Relaxed structures from a DFT study of the gas-phase abstraction AlH(CH3)2 + NH2 → AlH(CH2)(CH3) + NH3

They can include metastable forms and fragments. Learned potentials proposed many of the starting structures.

A free molecule (2 H and 1 N atoms, doublet), relaxed in ωB97X-D3(BJ):
3
pbc="F F F"
N -0.173 0.29 0.261
H 0.475 0.44 -0.524
H -0.302 -0.73 0.263

A free molecule (3 H and 1 N atoms, singlet), relaxed in ωB97X-D3(BJ):
4
pbc="F F F"
N 0.103 0.103 0.24
H 0.702 0.322 -0.548
H 0.011 -0.906 0.276
H -0.816 0.481 0.032

The products' complex (1 Al, 2 C, 9 H and 1 N atoms, doublet), relaxed in ωB97X-D3(BJ):
13
pbc="F F F"
Al -0.643 0.238 0.031
C 0.717 1.663 0.138
H 0.344 2.603 -0.304
H 1.641 1.407 -0.413
H 1.01 1.904 1.176
C -0.945 -0.578 -1.721
H -0.221 -2.125 1.053
H -0.274 -0.458 -2.587
H -1.831 -1.169 -1.999
H -1.923 0.33 1.003
N 0.35 -1.285 1.037
H 0.543 -1.017 1.998
H 1.232 -1.512 0.586

The reactants' complex (1 Al, 2 C, 9 H and 1 N atoms, doublet), relaxed in ωB97X-D3(BJ):
13
pbc="F F F"
Al -0.05 -0.113 0.093
C 1.567 -0.814 -0.756
H 2.352 -1.08 -0.028
H 2.002 -0.077 -1.454
H 1.35 -1.72 -1.347
C -1.625 0.486 -0.902
H -2.426 0.866 -0.247
H -1.366 1.294 -1.609
H -2.056 -0.334 -1.502
H -0.504 -1.069 1.501
N 0.249 0.801 1.697
H 1.018 0.565 2.314
H -0.511 1.196 2.241
